Relaxed point defects in Al2P3S9 (C2)

Each is one defect in a periodic cell, named by the atoms that it adds and removes. Nearby atoms may have rearranged, and its site needn't be the most stable one. Unless it was free, the lattice is the bulk crystal's, which may come from another functional.

Al in place of one P atom (Al9P11S36, charge -2), loosely relaxed in r2SCAN+rVV10:
56
Lattice="0 -10.1518 0 6.8437 -5.0759 6.4162 -3.8921 0 12.8645" pbc="T T T"
Al 0.027 -10.092 0.083
Al 0.059 -6.636 0.097
P -0.077 -3.224 1.148
S 0.734 -8.337 1.549
S 1.031 -4.917 1.597
S 0.853 -1.55 1.718
S -0.117 -9.974 4.841
S 2.873 -8.333 4.767
S 2.873 -4.8 4.798
S 0.029 -3.348 4.846
S 2.978 -11.566 4.861
S 0.018 -6.536 4.913
P 3.86 -13.293 5.339
P 0.946 -8.356 5.316
Al 3.822 -9.936 6.405
Al 1.102 -4.822 6.429
P 3.903 -13.433 7.496
P 1.023 -8.246 7.478
P -2.016 -3.211 7.519
S 4.818 -11.616 7.939
S -1.004 -8.341 7.897
S 4.862 -4.963 7.93
S -0.886 -4.94 7.891
S 1.981 -9.917 7.992
S 4.806 -8.42 8.003
S 1.891 -6.521 7.97
S 1.972 -3.246 8.035
S -1.022 -1.548 8.029
S 1.118 -11.606 11.239
S 3.995 -6.633 11.218
S 3.985 -13.451 11.319
S -2.139 -9.932 11.345
S 0.901 -8.44 11.272
S 0.972 -4.873 11.253
S 3.829 -10.006 11.362
S -1.87 -3.347 11.392
S -1.902 -6.543 11.492
P 1.933 -3.197 11.746
P 4.939 -8.307 11.771
P -0.994 -8.393 12.029
Al 4.884 -15.215 12.837
Al 4.891 -11.689 12.802
Al 1.744 -9.923 12.936
Al -0.787 -4.942 13
P 2.021 -13.428 13.905
S 3.03 -11.655 14.301
Al -0.901 -8.27 14.342
S 3.085 -4.905 14.392
S 0.116 -3.16 14.432
S 2.927 -8.421 14.488
S 0.218 -10.098 14.596
S -0.014 -6.33 14.613
S 2.061 -6.649 17.717
S 1.988 -13.415 17.783
S 1.944 -10.028 17.867
P 3.043 -8.293 18.272

Al in place of one P atom (Al9P11S36, charge -4), loosely relaxed in r2SCAN+rVV10:
56
Lattice="0 -10.1518 0 6.8437 -5.0759 6.4162 -3.8921 0 12.8645" pbc="T T T"
Al 0.005 -6.57 0.094
Al 0.07 -0.078 0.141
S 0.948 -8.335 1.523
S 1.109 -5.103 1.543
Al -0.062 -3.201 1.467
S 1 -1.359 1.774
S 2.94 -4.791 4.821
S 0.048 -3.359 4.789
S 0.128 -10.044 4.946
S 2.974 -8.308 4.917
S 0.185 -6.49 4.946
S 3.002 -11.577 4.978
P 3.912 -13.288 5.414
P 1.046 -8.342 5.41
Al -1.886 -10.017 6.296
Al -1.912 -6.615 6.355
Al 1.159 -4.872 6.416
Al 3.842 -9.872 6.591
P -2.04 -3.209 7.393
P 3.944 -13.455 7.57
P 1.022 -8.24 7.579
S -0.913 -4.926 7.811
S 4.851 -11.656 8.036
S -0.984 -8.31 8.002
S 1.978 -3.279 8.009
S -1.07 -1.563 7.955
S 1.87 -9.973 8.067
S 1.88 -6.494 8.064
S 5.007 -4.905 8.071
S 4.657 -8.462 8.178
S 4.041 -6.581 11.108
S 0.886 -8.328 11.239
P 1.776 -3.263 11.224
S 0.833 -11.522 11.263
S -2.106 -9.992 11.311
S 3.84 -10.014 11.261
S 0.609 -4.996 11.278
S -2.015 -3.445 11.253
S 4.432 -13.319 11.364
S -2.035 -6.622 11.376
P 4.927 -8.286 11.639
P -1.04 -8.38 11.799
Al 1.785 -10.02 12.737
Al -0.966 -4.826 12.913
P 1.986 -13.486 13.451
P -0.898 -8.263 13.961
S 2.903 -11.69 14.107
S 3.073 -4.9 14.132
S 2.892 -8.463 14.328
S 0.16 -3.288 14.331
S 0.033 -6.583 14.418
S 0.071 -9.935 14.47
S 2.073 -6.578 17.741
S 2.036 -13.389 17.878
S 1.851 -10.006 17.931
P 2.98 -8.266 18.435

Al in place of one P atom (Al9P11S36, charge +1, atomic moments summing to 0.7 μB), loosely relaxed in r2SCAN+rVV10:
56
Lattice="0 -10.1518 0 6.8437 -5.0759 6.4162 -3.8921 0 12.8645" pbc="T T T"
Al 0.073 -6.597 0.196
S 0.652 -1.965 1.062
S 0.937 -8.527 1.497
S 1.168 -5.23 1.709
Al -0.199 -3.635 2.388
S -0.012 -3.271 4.676
S 2.902 -4.727 4.751
S 3.076 -11.461 4.861
S -0.108 -9.944 4.851
S 2.911 -8.285 4.882
S 0.048 -6.529 4.965
P 3.888 -13.219 5.337
P 0.977 -8.354 5.371
Al 1.218 -4.933 6.439
Al 3.809 -9.867 6.511
P -1.996 -3.199 7.419
P 3.94 -13.443 7.492
P 0.974 -8.244 7.537
S -0.861 -4.905 7.793
S -1.05 -8.333 7.939
S 4.991 -4.96 7.85
S 4.871 -11.671 8.018
S 2.006 -3.302 8.015
S -1.008 -1.551 7.957
S 1.938 -9.934 8.084
S 1.85 -6.527 8.068
S 4.514 -8.414 8.237
S -2.067 -9.956 11.222
S 0.93 -8.359 11.225
S 3.913 -6.551 11.181
S 1.059 -11.597 11.263
S 3.821 -9.999 11.283
S 0.964 -4.865 11.29
S 3.956 -13.402 11.351
S -1.816 -3.403 11.365
S -1.92 -6.54 11.452
P 4.838 -8.238 11.662
P -0.99 -8.369 11.788
P 1.901 -3.176 11.783
P -3.629 -2.944 12.063
Al 4.874 -15.18 12.834
Al 4.879 -11.669 12.828
Al 1.81 -9.94 12.838
Al -0.821 -4.908 13
P 2.005 -13.43 13.943
P -0.9 -8.341 13.949
S 2.948 -11.605 14.331
S 0.039 -10.034 14.443
S 2.94 -8.414 14.379
S 0.063 -6.661 14.431
S 3.068 -4.902 14.41
S 0.103 -3.301 14.559
S 2.128 -6.609 17.558
S 2.031 -13.256 17.777
S 2.043 -9.778 18.255
Al 2.886 -15.101 19.083

Al in place of one P atom (Al9P11S36, charge -1, atomic moments summing to 0.6 μB), loosely relaxed in r2SCAN+rVV10:
56
Lattice="0 -10.1518 0 6.8437 -5.0759 6.4162 -3.8921 0 12.8645" pbc="T T T"
Al -0.014 -10.092 0.103
Al 0.023 -6.635 0.094
P -0.067 -3.219 1.136
S 0.714 -8.325 1.569
S 1.04 -4.925 1.566
S 0.865 -1.548 1.706
S 2.869 -8.326 4.735
S -0.123 -9.969 4.83
S 2.879 -4.808 4.797
S 0.03 -3.344 4.837
S 2.979 -11.567 4.852
S 0.01 -6.529 4.909
P 3.854 -13.295 5.337
P 0.94 -8.35 5.3
Al 3.817 -9.936 6.399
Al 1.095 -4.823 6.424
P 3.893 -13.434 7.496
P 1.031 -8.238 7.464
P -2.009 -3.208 7.516
S 4.812 -11.613 7.933
S -0.996 -8.342 7.891
S 4.857 -4.963 7.94
S -0.895 -4.938 7.901
S 1.988 -9.909 7.985
S 4.823 -8.421 7.998
S 1.893 -6.513 7.961
S 1.965 -3.243 8.031
S -1.021 -1.547 8.036
S 3.993 -6.631 11.218
S 3.974 -13.439 11.327
S 1.09 -11.596 11.282
S 0.901 -8.422 11.297
S 0.975 -4.864 11.259
S -1.876 -3.365 11.35
S 3.825 -10.004 11.369
S -2.11 -9.949 11.418
S -1.908 -6.571 11.501
P 4.944 -8.3 11.768
P 1.931 -3.185 11.764
P -0.978 -8.386 12.037
Al 4.898 -15.217 12.833
Al 4.896 -11.685 12.81
Al 1.798 -9.926 12.935
Al -0.813 -4.906 12.939
P 2.033 -13.436 13.925
S 3.025 -11.655 14.324
S 3.104 -4.903 14.409
S 2.919 -8.399 14.469
Al -0.952 -8.296 14.463
S 0.05 -6.375 14.482
S 0.118 -3.225 14.482
S 0.219 -10.104 14.591
S 2.079 -6.635 17.701
S 1.993 -13.415 17.802
S 1.938 -10.026 17.853
P 3.038 -8.293 18.254

Al in place of one P atom (Al9P11S36, charge +3, atomic moments summing to 0.7 μB), loosely relaxed in r2SCAN+rVV10:
56
Lattice="0 -10.1518 0 6.8437 -5.0759 6.4162 -3.8921 0 12.8645" pbc="T T T"
Al 0.161 -9.985 0.518
S 0.852 -4.632 1.022
S 0.996 -8.045 1.608
S 1.167 -1.26 2
Al -0.169 -2.945 2.365
S -0.096 -3.397 4.577
S 3.091 -11.766 4.711
S 2.858 -8.462 4.696
S -0.117 -10.022 4.829
S 0.061 -6.562 4.93
S 2.935 -4.994 4.864
P 0.952 -8.407 5.31
P 3.925 -3.316 5.354
S 5.822 -7.14 5.923
Al 3.681 -10.074 6.259
Al 1.25 -5.033 6.516
P -1.995 -3.189 7.364
P 3.922 -13.405 7.522
P 1.003 -8.324 7.485
S 4.766 -7.999 7.465
S -0.873 -4.91 7.75
S 4.889 -11.563 7.812
S -1.043 -8.391 7.871
S -1.003 -1.543 7.875
S 2.041 -9.967 7.99
S 1.979 -3.268 7.982
S 1.824 -6.606 8.116
S 5.032 -4.758 8.234
S 3.881 -6.607 11.079
S 1.041 -4.828 11.079
S -1.923 -3.325 11.132
S 1.005 -11.574 11.228
S 3.766 -10.031 11.239
S 0.855 -8.397 11.168
S 3.982 -13.377 11.273
S -1.953 -6.606 11.298
S -2.084 -10.095 11.613
P 4.788 -8.287 11.606
P 1.943 -13.288 11.673
P -1.021 -8.385 11.833
P -3.601 -3.732 12.062
Al -0.68 -4.828 12.661
Al 4.897 -11.686 12.788
Al 1.821 -9.896 12.809
Al 4.836 -5.061 12.763
P 1.997 -13.393 13.835
P -0.847 -8.1 13.972
S 2.924 -11.589 14.274
S 2.94 -8.385 14.339
S 0.032 -3.186 14.307
S -0.009 -6.336 14.369
S 3.029 -4.865 14.371
S 0.128 -9.747 14.545
S 1.9 -10.169 17.697
S 2.07 -13.71 17.859
Al 2.894 -11.841 19.118

Al in place of one S atom (Al9P12S35, charge +1), loosely relaxed in r2SCAN+rVV10:
56
Lattice="0 -10.1518 0 6.8437 -5.0759 6.4162 -3.8921 0 12.8645" pbc="T T T"
S 0.944 -8.396 1.451
S 1.01 -5.093 1.505
P -0.093 -3.21 1.465
S -0.24 -9.948 4.842
S 2.827 -8.423 4.805
S 2.903 -4.879 4.804
S 3.02 -11.636 4.887
S 0.034 -3.343 4.888
S -0.002 -6.55 4.961
P 0.907 -8.388 5.353
P 3.88 -3.227 5.371
Al 1.121 -4.899 6.447
Al 6.776 -11.689 6.452
Al 3.746 -9.977 6.481
P 4.001 -13.557 7.53
P 0.976 -8.308 7.514
P -2.033 -3.224 7.537
S -1.089 -8.347 7.909
S 4.862 -11.721 7.973
S 1.864 -10.02 8.03
S 1.833 -6.58 8.034
S 5.098 -5.027 7.961
S -0.918 -4.937 7.951
S 4.735 -8.559 8.091
S 2.075 -3.406 8.098
S -1.106 -1.548 8.098
S -1.942 -9.828 11.023
S 1.032 -8.217 11.24
S 3.846 -13.355 11.35
S 3.963 -6.62 11.254
S -1.94 -6.483 11.321
S 0.885 -4.811 11.289
S 0.846 -11.544 11.431
S 3.838 -10.021 11.382
S -1.953 -3.303 11.481
P -0.912 -8.24 11.676
P 4.949 -8.279 11.788
P 1.838 -3.158 11.826
Al -3.779 -10.205 12.809
Al 1.908 -9.821 12.834
Al 4.885 -11.664 12.87
Al -1.361 -11.535 12.907
Al 4.852 -5.071 12.888
Al -0.924 -4.924 12.945
P -0.962 -8.198 13.852
P 1.93 -13.366 13.978
S -0.007 -9.937 14.346
S 2.876 -11.578 14.39
S 2.879 -8.395 14.467
S -0.006 -6.565 14.452
S 2.923 -4.862 14.474
S -0.079 -3.176 14.475
S 2.037 -6.653 17.724
S 2.035 -13.434 17.798
S 1.908 -9.973 17.896
P 2.905 -8.261 18.532

Al in place of one S atom (Al9P12S35, charge +3), loosely relaxed in r2SCAN+rVV10:
56
Lattice="0 -10.1518 0 6.8437 -5.0759 6.4162 -3.8921 0 12.8645" pbc="T T T"
P 0.003 -3.175 1.449
S 0.84 -8.505 1.503
S 1.052 -5.089 1.518
S -0.152 -9.96 4.849
S 2.863 -8.311 4.841
S 2.875 -4.788 4.785
S 2.963 -11.491 4.869
S 0.035 -3.319 4.887
S -0.004 -6.538 4.951
P 3.753 -13.246 5.353
P 0.93 -8.358 5.367
Al 6.548 -14.964 6.242
Al -1.916 -6.598 6.443
Al 6.721 -11.63 6.503
Al 3.746 -9.86 6.506
Al 1.077 -4.861 6.453
Al -1.917 -0.03 6.452
P 3.882 -13.418 7.516
P 0.988 -8.248 7.529
P -2.039 -3.23 7.538
S -1.078 -8.358 7.917
S 4.943 -4.931 7.932
S 4.818 -11.623 7.983
S 1.832 -6.513 8.038
S -0.936 -4.942 7.966
S 1.933 -9.92 8.077
S 1.973 -3.282 8.085
S -1.115 -1.556 8.124
S 4.847 -8.455 8.152
S 0.915 -8.398 11.215
S 3.927 -13.449 11.309
S 1.069 -11.616 11.261
S -1.995 -6.635 11.333
S 3.957 -6.622 11.261
S 0.896 -4.923 11.278
S -2.093 -10.089 11.37
S 3.857 -10.022 11.371
S -1.911 -3.282 11.502
P -0.983 -8.363 11.775
P 4.951 -8.272 11.787
P 1.939 -3.302 11.771
Al -0.777 -11.697 12.639
Al 1.991 -9.846 12.856
Al -0.887 -5.039 12.94
P 2.004 -13.42 13.931
P -1.037 -8.326 13.935
S 2.901 -11.611 14.344
S -0.073 -10.117 14.341
S -0.038 -3.194 14.36
S 2.856 -8.391 14.466
S -0.023 -6.713 14.488
S 2.942 -4.898 14.508
S 1.932 -13.255 17.738
S 1.987 -6.628 17.804
S 1.951 -9.913 17.887
P 2.93 -8.226 18.553

Al in place of one S atom (Al9P12S35, charge +5), loosely relaxed in r2SCAN+rVV10:
56
Lattice="0 -10.1518 0 6.8437 -5.0759 6.4162 -3.8921 0 12.8645" pbc="T T T"
S 0.84 -8.467 1.507
P -0.046 -3.249 1.462
S 1.021 -5.103 1.558
S 2.95 -11.544 4.813
S 2.825 -8.327 4.763
S 2.883 -4.823 4.784
S -0.156 -9.988 4.859
S -0.038 -6.531 4.918
S 0.024 -3.296 4.852
P 0.898 -8.335 5.33
P 3.769 -3.126 5.334
Al 6.579 -14.96 6.238
Al 3.733 -9.902 6.361
Al -1.947 -6.592 6.445
Al 1.105 -4.845 6.427
Al 6.743 -11.647 6.477
P 3.882 -13.409 7.511
P 0.97 -8.251 7.491
P -1.997 -3.221 7.553
S -1.057 -8.334 7.948
S 4.828 -11.62 7.969
S 1.955 -9.925 8.005
S 1.905 -6.553 8.013
S -0.909 -4.95 7.951
S 4.988 -4.888 7.99
S 4.767 -8.544 8.145
S 1.977 -3.324 8.094
S -1.06 -1.543 8.124
S 0.916 -8.399 11.21
S 3.931 -13.434 11.335
S 1.077 -11.61 11.276
S -1.998 -6.624 11.337
S 3.976 -6.595 11.261
S 0.897 -4.913 11.282
S -2.085 -10.092 11.387
S 3.849 -10.002 11.368
S -1.935 -3.265 11.539
P -0.981 -8.351 11.782
P 4.936 -8.275 11.801
P 1.936 -3.294 11.791
Al -0.766 -11.678 12.665
Al 1.983 -9.825 12.88
Al 4.87 -5.086 12.925
Al -0.876 -5.025 12.951
P -1.021 -8.309 13.942
P 2.001 -13.402 13.952
S 2.909 -11.592 14.359
S -0.062 -10.097 14.366
S -0.036 -3.185 14.382
S 2.901 -8.368 14.497
S -0.007 -6.696 14.496
S 2.952 -4.879 14.538
S 1.934 -13.272 17.724
S 1.949 -9.925 17.854
S 1.906 -6.637 17.88
P 2.904 -8.238 18.563

Al in place of one S atom (Al9P12S35, charge -1), loosely relaxed in r2SCAN+rVV10:
56
Lattice="0 -10.1518 0 6.8437 -5.0759 6.4162 -3.8921 0 12.8645" pbc="T T T"
S 0.944 -8.381 1.429
S 0.849 -5.169 1.449
P -0.091 -3.223 1.382
S -0.222 -9.954 4.813
S 2.832 -8.437 4.761
S 2.901 -4.888 4.767
S 0.048 -3.386 4.79
S 3.024 -11.655 4.862
S 0 -6.573 4.928
P 0.922 -8.397 5.328
P 3.882 -3.244 5.342
Al 6.766 -11.734 6.38
Al 3.77 -9.99 6.441
Al 1.115 -4.891 6.4
Al -1.949 -6.607 6.451
P 3.981 -13.571 7.504
P 1.018 -8.296 7.488
P -1.957 -3.209 7.472
S 4.853 -11.754 7.934
S -1 -8.342 7.922
S -0.842 -4.922 7.892
S 1.902 -10.014 8
S 4.718 -8.545 8.005
S 1.893 -6.567 7.973
S 5.072 -5.034 7.96
S -0.924 -1.589 7.98
S 2.055 -3.406 8.055
S -1.877 -9.819 11.014
S 4.016 -6.627 11.182
S 3.851 -10.022 11.341
S 1.067 -8.221 11.293
S -1.927 -6.481 11.334
S -2.049 -3.267 11.311
S 3.779 -13.375 11.501
S 0.906 -11.578 11.608
S 0.853 -4.765 11.553
P 4.966 -8.299 11.719
P -0.886 -8.231 11.701
P 1.819 -13.322 12.264
Al -3.803 -0.153 12.81
Al 4.872 -15.209 12.864
Al 1.946 -9.859 12.916
Al -1.453 -1.438 12.919
Al -1.046 -4.771 13.031
P -0.948 -8.159 13.881
S 3.123 -11.491 14.388
S -0.033 -9.913 14.377
S 2.952 -8.293 14.409
S -0.814 -2.977 14.395
P 2.052 -13.38 14.468
S -0.044 -6.503 14.499
S 3.194 -4.935 14.47
S 1.894 -6.681 17.688
S 2.042 -13.487 17.8
S 1.878 -10.004 17.834
P 2.868 -8.256 18.436

Al in place of one S atom (Al9P12S35, charge -3), loosely relaxed in r2SCAN+rVV10:
56
Lattice="0 -10.1518 0 6.8437 -5.0759 6.4162 -3.8921 0 12.8645" pbc="T T T"
P -0.107 -3.248 1.075
S 1.017 -4.96 1.487
S 0.901 -8.394 1.604
S 0.849 -1.577 1.622
S 2.876 -4.653 4.648
P 3.95 -13.06 4.863
S 0.179 -6.298 4.974
S -0.013 -3.138 5.032
S 2.281 -11.053 5.111
P 1.024 -8.296 5.121
S 3.072 -7.881 5.095
Al -1.697 -9.988 6.321
Al -1.81 -6.666 6.31
Al 6.826 -11.757 6.407
Al 3.68 -9.729 6.351
Al 6.816 -5.079 6.422
Al 1.26 -4.864 6.385
Al 0.536 -11.289 6.526
P 3.936 -13.289 7.074
P 0.962 -8.132 7.375
P -2.053 -3.356 7.629
S 4.832 -11.571 7.778
S 4.831 -4.809 7.767
S 1.999 -3.112 7.803
S -0.936 -5.055 7.885
S -0.959 -8.216 8.05
S 1.94 -6.486 8.006
S 1.903 -9.805 8.108
S 4.841 -8.408 8.073
S -1.073 -1.857 8.478
S 3.935 -6.626 11.222
S 0.665 -4.951 11.193
P 1.898 -3.273 11.245
S 4.744 -13.431 11.278
S 0.89 -11.577 11.321
S 3.871 -10.015 11.326
S -1.994 -3.483 11.291
S -1.961 -10.095 11.424
S 0.938 -8.337 11.392
S -1.951 -6.64 11.463
P -0.987 -8.437 11.908
P 4.831 -8.253 11.859
Al 1.818 -10.084 12.832
Al -0.846 -4.93 12.901
P 2.108 -13.57 13.46
S 2.971 -11.775 14.118
P -0.945 -8.322 14.072
S 3.199 -4.975 14.131
S 0.254 -3.399 14.313
S 2.846 -8.572 14.495
S -0.115 -6.572 14.548
S 0.018 -9.993 14.588
S 2.071 -6.643 17.616
S 2.238 -13.524 17.847
S 1.82 -10.072 17.798
P 2.937 -8.349 18.183

Al in place of one S atom (Al9P12S35, charge +2, atomic moments summing to 0.4 μB), loosely relaxed in r2SCAN+rVV10:
56
Lattice="0 -10.1518 0 6.8437 -5.0759 6.4162 -3.8921 0 12.8645" pbc="T T T"
S 0.885 -8.472 1.462
S 1.043 -5.093 1.516
P 0 -3.167 1.465
S -0.19 -9.952 4.846
S 2.844 -8.338 4.823
S 2.877 -4.809 4.79
S 2.977 -11.527 4.871
S 0.021 -3.331 4.884
S -0.012 -6.54 4.961
P 0.918 -8.364 5.363
P 3.787 -3.125 5.352
Al 6.754 -11.641 6.474
Al 3.766 -9.874 6.493
Al -1.94 -6.598 6.456
Al 1.088 -4.866 6.45
Al -1.947 -0.018 6.463
P 3.925 -13.452 7.513
P 0.99 -8.264 7.524
P -2.037 -3.228 7.542
S -1.073 -8.355 7.922
S 4.998 -4.957 7.915
S 4.842 -11.65 7.974
S 1.838 -6.53 8.03
S -0.928 -4.94 7.959
S 1.922 -9.949 8.052
S 4.825 -8.466 8.116
S 2.012 -3.316 8.088
S -1.098 -1.557 8.11
S 0.958 -8.352 11.209
S 3.888 -13.405 11.332
S -2.055 -10.021 11.277
S -1.979 -6.567 11.321
S 3.949 -6.623 11.264
S 0.906 -4.896 11.29
S 0.945 -11.606 11.378
S 3.836 -10.026 11.386
S -1.918 -3.354 11.448
P -0.964 -8.33 11.711
P 4.938 -8.278 11.791
P 1.894 -3.256 11.812
Al -1.022 -11.696 12.783
Al 1.942 -9.847 12.866
Al -0.908 -5.006 12.932
P -0.998 -8.283 13.878
P 1.981 -13.417 13.967
S 2.893 -11.609 14.374
S -0.031 -10.034 14.35
S -0.051 -3.206 14.415
S 2.869 -8.397 14.477
S -0.016 -6.657 14.458
S 2.964 -4.895 14.504
S 1.957 -13.306 17.745
S 2.031 -6.64 17.768
S 1.926 -9.927 17.902
P 2.954 -8.241 18.551
Al 2.782 -15.039 19.108

Al in place of one S atom (Al9P12S35, charge +4, atomic moments summing to 0.7 μB), relaxed in r2SCAN+rVV10:
56
Lattice="0 -10.1518 0 6.8437 -5.0759 6.4162 -3.8921 0 12.8645" pbc="T T T"
S 0.84 -8.492 1.508
S 1.037 -5.092 1.536
P 0.004 -3.192 1.452
S 2.96 -11.512 4.848
S 2.85 -8.315 4.815
S 2.873 -4.802 4.786
S -0.147 -9.976 4.859
S -0.026 -6.538 4.929
S 0.026 -3.313 4.865
P 3.761 -3.108 5.347
P 0.92 -8.34 5.354
Al 6.563 -14.963 6.244
Al 3.753 -9.884 6.448
Al -1.936 -6.595 6.445
Al 1.087 -4.844 6.44
Al 6.734 -11.639 6.492
Al -1.951 -0.024 6.486
P 3.88 -13.413 7.515
P 0.97 -8.247 7.514
P -2.024 -3.223 7.543
S -1.072 -8.344 7.938
S 4.824 -11.624 7.981
S 1.947 -9.914 8.049
S 1.864 -6.53 8.032
S -0.925 -4.946 7.953
S 4.952 -4.917 7.957
S 4.83 -8.489 8.145
S 1.97 -3.294 8.089
S -1.088 -1.551 8.12
S 0.914 -8.399 11.213
S 3.93 -13.441 11.326
S 1.074 -11.616 11.265
S -1.996 -6.632 11.335
S 3.974 -6.605 11.253
S 0.896 -4.922 11.279
S -2.091 -10.092 11.372
S 3.85 -10.013 11.365
S -1.919 -3.278 11.515
P -0.985 -8.361 11.778
P 4.937 -8.275 11.791
P 1.935 -3.303 11.779
Al -0.773 -11.689 12.645
Al 1.982 -9.838 12.867
Al -0.883 -5.036 12.946
P 2.001 -13.413 13.939
P -1.032 -8.323 13.937
S 2.904 -11.604 14.35
S -0.069 -10.113 14.351
S -0.037 -3.193 14.367
S 2.875 -8.38 14.474
S -0.023 -6.709 14.496
S 2.947 -4.891 14.519
S 1.932 -13.263 17.734
S 1.954 -6.631 17.837
S 1.951 -9.919 17.874
P 2.923 -8.232 18.555

Al in place of one S atom (Al9P12S35, charge -2, atomic moments summing to 0.6 μB), loosely relaxed in r2SCAN+rVV10:
56
Lattice="0 -10.1518 0 6.8437 -5.0759 6.4162 -3.8921 0 12.8645" pbc="T T T"
P -0.099 -3.249 1.062
S 1.021 -4.965 1.465
S 0.924 -8.378 1.575
S 0.848 -1.572 1.61
S 2.858 -4.69 4.643
P 3.922 -13.092 4.861
S 3.039 -7.917 5.021
S 0.11 -6.363 4.975
S -0.019 -3.159 5.021
S 2.264 -11.074 5.086
P 1.009 -8.347 5.115
Al -1.741 -10.032 6.317
Al 3.68 -9.754 6.318
Al -1.85 -6.653 6.348
Al 1.232 -4.892 6.364
Al 0.538 -11.312 6.521
P 3.934 -13.305 7.073
P 0.966 -8.147 7.362
P -2.036 -3.353 7.638
S 4.827 -11.571 7.747
S 4.857 -4.805 7.775
S 1.997 -3.143 7.808
S -0.925 -5.054 7.907
S 4.834 -8.416 8.024
S -0.98 -8.23 7.994
S 1.933 -6.502 7.991
S 1.881 -9.818 8.106
S -1.046 -1.839 8.455
S 3.911 -6.635 11.244
S 0.813 -4.907 11.174
S 4.456 -13.435 11.294
S 0.981 -11.579 11.298
S -1.951 -3.448 11.302
S -1.928 -10.089 11.396
S 3.855 -10.009 11.364
S 0.964 -8.34 11.365
S -1.905 -6.615 11.422
P 1.938 -3.23 11.461
P -0.964 -8.425 11.879
P 4.837 -8.255 11.869
Al 1.818 -10.029 12.876
Al -0.821 -4.931 12.869
P 2.093 -13.535 13.651
P -0.931 -8.295 14.042
S 2.959 -11.729 14.217
S 3.189 -4.961 14.225
S 0.199 -3.376 14.356
S 2.862 -8.532 14.502
S -0.077 -6.551 14.513
S 0.025 -9.973 14.57
S 2.095 -6.646 17.59
S 2.248 -13.528 17.825
S 1.843 -10.064 17.775
P 2.962 -8.344 18.173
Al 2.945 -11.754 19.237
Al 2.935 -5.073 19.262

P in place of one Al atom (Al7P13S36, charge +2), relaxed in r2SCAN+rVV10:
56
Lattice="0 -10.1518 0 6.8437 -5.0759 6.4162 -3.8921 0 12.8645" pbc="T T T"
P -0.055 -3.166 1.104
S 1.126 -4.917 1.443
S 0.922 -8.301 1.493
S 0.93 -1.513 1.606
S 3.012 -11.589 4.827
S 2.875 -8.346 4.821
S 2.92 -4.861 4.822
S -0.141 -9.968 4.857
S 0.012 -6.551 4.949
S 0.053 -3.356 4.873
P 3.849 -3.175 5.347
P 0.942 -8.365 5.362
Al 6.828 -15.189 6.402
Al 6.785 -11.693 6.405
Al 3.737 -9.935 6.424
Al -1.943 -6.617 6.437
Al -1.931 -0.029 6.448
Al 1.103 -4.867 6.451
P 3.94 -13.448 7.507
P 1.012 -8.255 7.523
P -2.011 -3.241 7.53
S 4.869 -11.614 7.912
S -1.047 -8.36 7.923
S -0.914 -4.964 7.943
S 1.873 -6.527 8.033
S 5.034 -4.907 7.974
S 1.976 -9.932 8.051
S 4.889 -8.459 8.059
S 2.026 -3.291 8.086
S -1.07 -1.573 8.101
S -2.083 -9.886 11.231
S 0.966 -8.314 11.224
S 4.002 -6.645 11.231
S 3.911 -13.466 11.336
S 1.01 -11.573 11.286
S 0.849 -4.856 11.317
S 3.84 -10.038 11.382
S -1.882 -6.459 11.398
S -1.832 -3.359 11.396
P -0.951 -8.333 11.748
P 1.89 -13.287 11.767
P 4.963 -8.311 11.782
Al 1.864 -9.903 12.848
P -0.871 -4.832 12.867
P 1.984 -13.477 13.921
P -0.958 -8.215 13.903
S -0.056 -6.415 14.322
S 2.846 -11.654 14.385
S 3.014 -4.942 14.413
S -0.028 -3.32 14.379
S 0.058 -9.813 14.507
S 2.898 -8.454 14.456
S 2.169 -6.635 17.572
S 2.014 -13.425 17.778
S 1.902 -10.012 17.789
P 2.998 -8.319 18.229

P in place of one Al atom (Al7P13S36, charge -2), loosely relaxed in r2SCAN+rVV10:
56
Lattice="0 -10.1518 0 6.8437 -5.0759 6.4162 -3.8921 0 12.8645" pbc="T T T"
Al -0.002 -0.064 0.007
P -0.133 -3.315 1.031
S 0.918 -8.427 1.5
S 0.803 -5.056 1.545
S 0.747 -1.625 1.664
S 3 -11.646 4.823
S 2.862 -8.392 4.768
S 2.886 -4.88 4.796
S 0.086 -3.316 4.791
S -0.141 -9.939 4.852
S 0.041 -6.53 4.923
P 3.862 -3.224 5.337
P 0.956 -8.358 5.352
Al 3.782 -9.969 6.385
Al -1.903 -6.534 6.409
Al 1.101 -4.813 6.404
P -1.956 -3.138 7.441
P 3.923 -13.46 7.496
P 1.034 -8.236 7.511
S 4.87 -11.67 7.888
S 4.748 -8.406 7.873
S -0.974 -8.301 7.949
S -0.811 -4.845 7.869
S 1.972 -9.934 8.013
S 1.893 -6.497 7.995
S 4.98 -4.923 7.985
S 2.004 -3.283 8.041
S -0.927 -1.518 7.973
S -2.021 -3.362 11.032
S -2.097 -6.812 11.209
S 4.04 -6.574 11.155
S 3.894 -9.935 11.277
S 0.878 -8.364 11.267
S 1.143 -11.548 11.419
S -1.997 -10.176 11.435
S 1.02 -4.699 11.438
S 3.947 -13.376 11.494
P 4.994 -8.244 11.691
P -1.053 -8.44 11.829
P 1.956 -13.214 12.175
Al -3.86 -6.666 12.831
Al 4.878 -15.16 12.87
Al 1.911 -9.885 12.906
P -0.765 -4.666 12.867
P -0.898 -8.292 14.006
S -0.413 -3.214 14.131
S 3.22 -11.364 14.292
S 2.942 -8.209 14.307
P 2.068 -13.297 14.435
S 3.178 -4.881 14.449
S 0.082 -9.995 14.476
S -0.079 -6.642 14.649
S 1.957 -6.667 17.68
S 1.996 -13.487 17.802
S 1.862 -10.07 17.754
P 2.974 -8.338 18.13
